Relaxed structures: P6/mmm TaB2(10-11) on P2/c InNbO4(110)

6 cells of TaB2(10-11) on 2 of InNbO4(110), with [2-1-1-3] along [1-11]; the film is strained by +0.9% and −2.1% in the plane and +0.4% along its normal. The learned potential PET-MAD placed the film on the substrate, for up to three pairs of terminations. DFT then relaxed up to 6 Å on each side of the interface, with the rest of the substrate held and the rest of the film rigid, and the same atoms of each slab alone.

The strained slab of P6/mmm TaB2(10-11) alone (72 B and 36 Ta atoms), relaxed in r2SCAN+rVV10:
108
Lattice="5.0596 7.5468 0 -5.2329 7.5468 0 0 0 25.6" pbc="T T F"
B 0.373 1.1 7.27
B -1.371 3.615 7.27
B 2.903 4.873 7.27
B -3.116 6.131 7.27
B 1.159 7.389 7.27
B -0.586 9.904 7.27
B 0.012 2.721 7.58
B -1.733 5.237 7.578
B 2.541 6.495 7.581
B -3.477 7.753 7.579
B 0.797 9.01 7.577
B -0.947 11.526 7.579
Ta 0.601 5.054 7.701
Ta -1.143 7.57 7.701
Ta 3.131 8.828 7.701
Ta -2.887 10.086 7.701
Ta 1.387 11.343 7.701
Ta -0.357 13.859 7.701
B 0.891 3.376 9.336
B -0.854 5.892 9.336
B 3.42 7.149 9.336
B -2.598 8.407 9.336
B 1.676 9.665 9.336
B -0.068 12.181 9.336
Ta 0.309 1.049 9.688
Ta -1.435 3.564 9.688
Ta 2.839 4.822 9.688
Ta -3.179 6.08 9.688
Ta 1.095 7.338 9.688
Ta -0.649 9.854 9.688
B 0.492 4.984 10.011
B -1.252 7.5 10.01
B 3.022 8.758 10.01
B -2.996 10.015 10.01
B 1.278 11.273 10.01
B -0.466 13.789 10.01
B -1.117 1.884 11.402
B -2.861 4.399 11.402
B 1.413 5.657 11.402
B -4.605 6.915 11.402
B -0.331 8.173 11.402
B -2.075 10.688 11.402
Ta 0.808 3.317 11.765
Ta -0.936 5.833 11.765
Ta 3.338 7.091 11.765
Ta -2.68 8.348 11.765
Ta 1.594 9.606 11.765
Ta -0.15 12.122 11.765
B 0.208 0.956 12.105
B -1.536 3.471 12.105
B 2.738 4.729 12.105
B -3.28 5.987 12.105
B 0.994 7.245 12.105
B -0.75 9.76 12.105
B -0.641 4.133 13.494
B -2.385 6.649 13.494
B 1.889 7.907 13.494
B -4.13 9.165 13.494
B 0.144 10.422 13.494
B -1.6 12.938 13.494
Ta 1.281 5.558 13.841
Ta -0.464 8.073 13.841
Ta 3.81 9.331 13.841
Ta -2.208 10.589 13.841
Ta 2.066 11.847 13.841
Ta 0.322 14.363 13.841
B 0.676 3.209 14.186
B -1.068 5.724 14.186
B 3.206 6.982 14.186
B -2.812 8.24 14.186
B 1.462 9.498 14.186
B -0.283 12.013 14.186
B 1.592 3.895 15.578
B -0.152 6.41 15.578
B 4.122 7.668 15.578
B -1.897 8.926 15.578
B 2.378 10.184 15.578
B 0.633 12.699 15.578
Ta 0.989 1.547 15.905
Ta -0.756 4.062 15.905
Ta 3.519 5.32 15.905
Ta -2.5 6.578 15.905
Ta 1.774 7.836 15.905
Ta 0.03 10.351 15.905
B 1.193 5.503 16.254
B -0.551 8.019 16.254
B 3.723 9.277 16.254
B -2.296 10.535 16.254
B 1.979 11.793 16.254
B 0.234 14.308 16.254
Ta 1.489 3.83 17.893
Ta -0.255 6.346 17.893
Ta 4.019 7.604 17.893
Ta -1.999 8.862 17.893
Ta 2.275 10.119 17.893
Ta 0.531 12.635 17.893
B -0.457 2.383 18.064
B -2.201 4.899 18.064
B 2.073 6.156 18.064
B -3.946 7.414 18.064
B 0.328 8.672 18.064
B -1.416 11.188 18.064
B 0.944 1.507 18.314
B -0.8 4.022 18.314
B 3.474 5.28 18.314
B -2.544 6.538 18.314
B 1.73 7.796 18.314
B -0.014 10.312 18.314
